Relaxed structures from a DFT study of SiH2I2 adsorbed on Ni/Si-terminated NiSi(010) (axes b < a < c)

They can include metastable forms and reference structures, such as a clean host or a free molecule. Learned potentials proposed many of the starting structures, and made any amorphous part.

A slab (H2I2Ni40Si41), relaxed in rev-vdW-DF2 with the first 32 atoms held:
85
Lattice="11.2008 0 0 -5.6004 10.3126 0 0 0 22.5" pbc="T T F"
Ni 1.742 0.04 6
Ni 7.342 0.04 6
Si -0.473 0.931 6
Si 5.128 0.931 6
Ni 1.058 2.618 6
Ni 6.659 2.618 6
Si 3.273 3.509 6
Si 8.873 3.509 6
Ni 1.742 5.196 6
Ni 7.343 5.196 6
Si -0.473 6.087 6
Si 5.128 6.087 6
Ni 1.058 7.774 6
Ni 6.659 7.774 6
Si -2.328 8.666 6
Si 3.273 8.666 6
Si 2.328 1.647 7.682
Si 7.928 1.647 7.682
Ni -1.058 2.538 7.682
Ni 4.542 2.538 7.682
Si 0.473 4.225 7.682
Si 6.073 4.225 7.682
Ni -1.742 5.117 7.682
Ni 3.858 5.117 7.682
Si -3.273 6.803 7.682
Si 2.328 6.803 7.682
Ni -1.058 7.695 7.682
Ni 4.542 7.695 7.682
Si 0.473 9.382 7.682
Si 6.073 9.382 7.682
Ni -1.742 10.273 7.682
Ni 3.858 10.273 7.682
Ni 7.354 0.046 9.343
Si 5.164 0.91 9.312
Ni 6.672 2.627 9.336
Si 3.238 3.533 9.322
Si -2.34 8.669 9.348
Si 3.27 8.674 9.348
Ni 1.742 0.062 9.364
Si -0.469 0.961 9.351
Ni 1.051 2.641 9.352
Si 8.887 3.513 9.369
Ni 1.73 5.21 9.372
Ni 7.357 5.205 9.357
Si -0.475 6.082 9.37
Si 5.136 6.101 9.351
Ni 1.054 7.777 9.386
Ni 6.661 7.789 9.362
Ni 4.549 2.518 10.879
Si 6.051 4.222 11
Ni 3.869 5.115 11.024
Si 2.368 6.797 11.045
Ni -1.083 7.716 11.049
Ni 4.533 7.722 11.027
Si 0.452 9.406 11.028
Si 6.077 9.388 11.035
Ni -1.732 10.293 10.996
Ni 3.873 10.3 11.011
Si 7.886 1.627 11.051
Si 2.336 1.691 11.056
Ni -1.082 2.529 11.104
Si 0.499 4.157 11.092
Ni -1.721 5.103 11.076
Si -3.261 6.792 11.052
Ni 1.083 7.831 12.538
Ni 1.757 0.099 12.569
Ni 7.291 0.08 12.604
Ni 6.551 2.649 12.577
Si 8.681 3.478 12.635
Ni 7.288 5.229 12.557
Si -0.34 6.104 12.575
Ni 6.663 7.822 12.577
Si -0.372 0.893 12.667
Si 5.121 0.893 12.704
Si 3.443 3.415 12.669
Ni 1.818 5.176 12.672
Si 5.194 6.088 12.656
Si -2.411 8.677 12.673
Si 3.21 8.698 12.666
Ni 1.171 2.648 12.802
H 2.114 5.592 14.206
H 0.624 2.65 14.346
Si 1.32 4.128 14.581
I -0.907 5.306 15.323
I 2.627 3.607 16.613

A slab (H2I2Ni40Si41), relaxed in rev-vdW-DF2 with the first 32 atoms held:
85
Lattice="11.2008 0 0 -5.6004 10.3126 0 0 0 22.5" pbc="T T F"
Ni 1.742 0.04 6
Ni 7.342 0.04 6
Si -0.473 0.931 6
Si 5.128 0.931 6
Ni 1.058 2.618 6
Ni 6.659 2.618 6
Si 3.273 3.509 6
Si 8.873 3.509 6
Ni 1.742 5.196 6
Ni 7.343 5.196 6
Si -0.473 6.087 6
Si 5.128 6.087 6
Ni 1.058 7.774 6
Ni 6.659 7.774 6
Si -2.328 8.666 6
Si 3.273 8.666 6
Si 2.328 1.647 7.682
Si 7.928 1.647 7.682
Ni -1.058 2.538 7.682
Ni 4.542 2.538 7.682
Si 0.473 4.225 7.682
Si 6.073 4.225 7.682
Ni -1.742 5.117 7.682
Ni 3.858 5.117 7.682
Si -3.273 6.803 7.682
Si 2.328 6.803 7.682
Ni -1.058 7.695 7.682
Ni 4.542 7.695 7.682
Si 0.473 9.382 7.682
Si 6.073 9.382 7.682
Ni -1.742 10.273 7.682
Ni 3.858 10.273 7.682
Si -0.454 0.925 9.344
Si 8.846 3.513 9.333
Ni 1.763 5.204 9.34
Si -0.442 6.115 9.327
Si 5.15 6.073 9.334
Ni 6.662 7.782 9.348
Si 3.251 8.691 9.336
Ni 1.75 0.046 9.361
Ni 7.325 0.063 9.381
Si 5.115 0.947 9.365
Ni 1.072 2.629 9.353
Ni 6.644 2.625 9.36
Si 3.282 3.502 9.363
Ni 7.343 5.203 9.362
Ni 1.06 7.807 9.372
Si -2.327 8.672 9.358
Ni -1.046 2.555 10.949
Si 7.971 1.67 11.043
Si 0.478 4.244 11.014
Ni 3.89 5.112 11.03
Ni -1.714 5.152 10.959
Si -3.28 6.796 11.044
Si 2.348 6.774 11.022
Ni 4.538 7.68 10.95
Si 6.048 9.376 11.025
Ni -1.747 10.278 11.05
Ni 3.859 10.275 11.036
Si 2.304 1.646 11.07
Ni 4.52 2.559 11.109
Si 6.098 4.186 11.071
Ni -1.079 7.706 11.054
Si 0.481 9.38 11.093
Ni 1.686 0.072 12.578
Si 5.216 0.941 12.567
Ni 1.002 2.68 12.588
Si 8.978 3.567 12.649
Ni 1.709 5.248 12.593
Ni 7.375 5.206 12.576
Ni 1.09 7.785 12.563
Ni 6.613 7.802 12.574
Si -2.475 8.648 12.646
Si 3.241 8.574 12.633
Ni 7.411 0.083 12.732
Si -0.427 0.925 12.661
Si 3.135 3.524 12.69
Si -0.425 6.066 12.675
Si 5.206 6.053 12.662
Ni 6.811 2.64 12.757
H 6.347 2.964 14.261
H 1.968 10.203 14.354
Si 7.069 1.443 14.609
I 4.618 0.561 15.241
I 8.443 2.033 16.576

A slab (H2I2Ni40Si41), relaxed in rev-vdW-DF2 with the first 32 atoms held:
85
Lattice="11.2008 0 0 -5.6004 10.3126 0 0 0 22.5" pbc="T T F"
Ni 1.742 0.04 6
Ni 7.342 0.04 6
Si -0.473 0.931 6
Si 5.128 0.931 6
Ni 1.058 2.618 6
Ni 6.659 2.618 6
Si 3.273 3.509 6
Si 8.873 3.509 6
Ni 1.742 5.196 6
Ni 7.343 5.196 6
Si -0.473 6.087 6
Si 5.128 6.087 6
Ni 1.058 7.774 6
Ni 6.659 7.774 6
Si -2.328 8.666 6
Si 3.273 8.666 6
Si 2.328 1.647 7.682
Si 7.928 1.647 7.682
Ni -1.058 2.538 7.682
Ni 4.542 2.538 7.682
Si 0.473 4.225 7.682
Si 6.073 4.225 7.682
Ni -1.742 5.117 7.682
Ni 3.858 5.117 7.682
Si -3.273 6.803 7.682
Si 2.328 6.803 7.682
Ni -1.058 7.695 7.682
Ni 4.542 7.695 7.682
Si 0.473 9.382 7.682
Si 6.073 9.382 7.682
Ni -1.742 10.273 7.682
Ni 3.858 10.273 7.682
Ni 1.745 0.046 9.345
Si -0.442 0.909 9.337
Si 5.129 0.942 9.342
Si 8.832 3.507 9.308
Ni 7.33 5.202 9.343
Si -0.44 6.119 9.317
Si -2.347 8.666 9.332
Ni 7.338 0.054 9.394
Ni 1.084 2.623 9.38
Ni 6.636 2.628 9.352
Si 3.288 3.509 9.365
Ni 1.774 5.208 9.36
Si 5.113 6.097 9.371
Ni 1.072 7.807 9.367
Ni 6.643 7.792 9.398
Si 3.281 8.675 9.366
Ni -1.054 2.527 10.909
Ni -1.738 5.125 10.921
Si 7.968 1.69 11.016
Si 6.087 4.194 11.041
Si 0.416 4.26 10.972
Si -3.295 6.736 11.028
Si 2.35 6.8 11.04
Ni -1.085 7.703 11.007
Ni -1.74 10.27 10.989
Ni 3.88 10.28 11.046
Si 2.323 1.615 11.079
Ni 4.52 2.537 11.097
Ni 3.897 5.105 11.091
Ni 4.513 7.708 11.092
Si 0.448 9.399 11.077
Si 6.075 9.413 11.086
Ni 0.974 2.697 12.515
Ni 1.638 5.26 12.528
Ni 6.646 7.762 12.55
Si -2.479 8.61 12.542
Ni 7.35 0.153 12.631
Si 5.208 0.97 12.645
Ni 7.414 5.128 12.608
Ni 1.021 7.789 12.553
Ni 1.729 0.097 12.699
Si -0.44 0.952 12.689
Si 9.016 3.505 12.652
Si 3.101 3.559 12.677
Si -0.493 6.054 12.673
Si 3.124 8.665 12.688
Ni 6.791 2.636 12.785
Si 5.182 6.074 12.757
H 7.371 1.446 13.725
H 3.973 3.533 14.025
Si 5.727 4.166 14.084
I 3.723 0.489 14.757
I 6.013 4.498 16.524

A slab (H2I2Ni40Si41), relaxed in rev-vdW-DF2 with the first 32 atoms held:
85
Lattice="11.2008 0 0 -5.6004 10.3126 0 0 0 22.5" pbc="T T F"
Ni 1.742 0.04 6
Ni 7.342 0.04 6
Si -0.473 0.931 6
Si 5.128 0.931 6
Ni 1.058 2.618 6
Ni 6.659 2.618 6
Si 3.273 3.509 6
Si 8.873 3.509 6
Ni 1.742 5.196 6
Ni 7.343 5.196 6
Si -0.473 6.087 6
Si 5.128 6.087 6
Ni 1.058 7.774 6
Ni 6.659 7.774 6
Si -2.328 8.666 6
Si 3.273 8.666 6
Si 2.328 1.647 7.682
Si 7.928 1.647 7.682
Ni -1.058 2.538 7.682
Ni 4.542 2.538 7.682
Si 0.473 4.225 7.682
Si 6.073 4.225 7.682
Ni -1.742 5.117 7.682
Ni 3.858 5.117 7.682
Si -3.273 6.803 7.682
Si 2.328 6.803 7.682
Ni -1.058 7.695 7.682
Ni 4.542 7.695 7.682
Si 0.473 9.382 7.682
Si 6.073 9.382 7.682
Ni -1.742 10.273 7.682
Ni 3.858 10.273 7.682
Ni 7.361 0.046 9.343
Si -0.456 0.917 9.339
Si 5.134 0.951 9.348
Si 8.837 3.536 9.331
Si -0.438 6.082 9.324
Ni 1.081 7.788 9.347
Ni 6.641 7.781 9.344
Si -2.356 8.686 9.321
Ni 1.743 0.053 9.361
Ni 1.063 2.624 9.358
Ni 6.647 2.637 9.37
Si 3.274 3.518 9.365
Ni 1.756 5.202 9.359
Ni 7.316 5.226 9.408
Si 5.104 6.105 9.371
Si 3.285 8.653 9.367
Ni -1.071 2.537 10.941
Ni -1.032 7.721 10.903
Si 7.953 1.616 11.022
Si 0.441 4.228 11.017
Ni -1.724 5.152 10.999
Si -3.227 6.894 11.045
Si 6.091 9.317 11.034
Si 0.479 9.409 11.012
Ni -1.732 10.299 11.017
Ni 3.891 10.25 11.038
Si 2.299 1.619 11.077
Ni 4.502 2.545 11.068
Si 6.037 4.213 11.069
Ni 3.857 5.135 11.076
Si 2.296 6.802 11.076
Ni 4.512 7.689 11.128
Ni 7.398 5.258 12.5
Ni 7.322 0.093 12.594
Ni 0.987 2.65 12.57
Ni 6.691 2.639 12.556
Si 3.098 3.498 12.642
Si 8.819 3.477 12.593
Ni 1.661 5.234 12.582
Si -0.445 6.096 12.648
Si 5.29 6.118 12.647
Ni 0.986 7.846 12.588
Ni -3.886 10.297 12.625
Si -0.438 0.937 12.65
Si 5.198 0.92 12.688
Si -2.187 8.664 12.661
Si 3.131 8.669 12.7
Ni 6.819 7.828 12.857
H -4.723 9.223 13.588
Si 6.638 7.242 14.989
I 4.437 5.7 15.17
I -2.74 5.815 15.948
H 6.326 8.167 16.13

A slab (H2I2Ni40Si41), relaxed in rev-vdW-DF2 with the first 32 atoms held:
85
Lattice="11.2008 0 0 -5.6004 10.3126 0 0 0 22.5" pbc="T T F"
Ni 1.742 0.04 6
Ni 7.342 0.04 6
Si -0.473 0.931 6
Si 5.128 0.931 6
Ni 1.058 2.618 6
Ni 6.659 2.618 6
Si 3.273 3.509 6
Si 8.873 3.509 6
Ni 1.742 5.196 6
Ni 7.343 5.196 6
Si -0.473 6.087 6
Si 5.128 6.087 6
Ni 1.058 7.774 6
Ni 6.659 7.774 6
Si -2.328 8.666 6
Si 3.273 8.666 6
Si 2.328 1.647 7.682
Si 7.928 1.647 7.682
Ni -1.058 2.538 7.682
Ni 4.542 2.538 7.682
Si 0.473 4.225 7.682
Si 6.073 4.225 7.682
Ni -1.742 5.117 7.682
Ni 3.858 5.117 7.682
Si -3.273 6.803 7.682
Si 2.328 6.803 7.682
Ni -1.058 7.695 7.682
Ni 4.542 7.695 7.682
Si 0.473 9.382 7.682
Si 6.073 9.382 7.682
Ni -1.742 10.273 7.682
Ni 3.858 10.273 7.682
Ni 1.722 0.05 9.346
Ni 7.364 0.041 9.345
Si 5.161 0.95 9.318
Ni 1.042 2.628 9.343
Si 3.265 3.528 9.345
Si 8.864 3.497 9.344
Si -0.434 6.115 9.332
Si -2.36 8.659 9.325
Si -0.481 0.921 9.367
Ni 6.664 2.634 9.361
Ni 1.755 5.213 9.37
Ni 7.343 5.198 9.354
Si 5.131 6.099 9.361
Ni 1.089 7.808 9.409
Ni 6.647 7.784 9.36
Si 3.3 8.681 9.371
Ni -1.726 5.119 10.944
Ni -1.768 10.3 10.9
Si 7.912 1.581 11.034
Si 2.323 1.674 11.012
Ni -1.087 2.513 11.043
Ni 4.533 2.561 11.006
Si 0.45 4.193 11.024
Si -3.242 6.803 11.016
Ni -1.074 7.722 11
Si 0.423 9.47 11.046
Si 6.097 4.203 11.067
Ni 3.898 5.126 11.058
Si 2.362 6.793 11.072
Ni 4.543 7.71 11.077
Si 6.106 9.378 11.074
Ni 3.892 10.271 11.126
Ni 1.006 7.841 12.509
Ni 1.818 0.107 12.587
Ni 6.678 2.568 12.614
Ni 1.084 2.67 12.595
Si 8.831 3.516 12.643
Ni 1.715 5.215 12.556
Ni 7.404 5.225 12.569
Si -0.414 6.056 12.596
Si 5.291 6.072 12.646
Ni 6.734 7.807 12.578
Si -2.359 8.665 12.648
Si 3.115 8.704 12.646
Si -0.326 0.934 12.694
Si 4.976 0.936 12.66
Si 3.21 3.495 12.684
Ni 7.176 0.096 12.853
H 7.508 1.489 13.585
Si 1.764 9.84 14.986
I 3.974 8.321 15.177
I -0.045 8.378 15.924
H 7.648 0.454 16.132
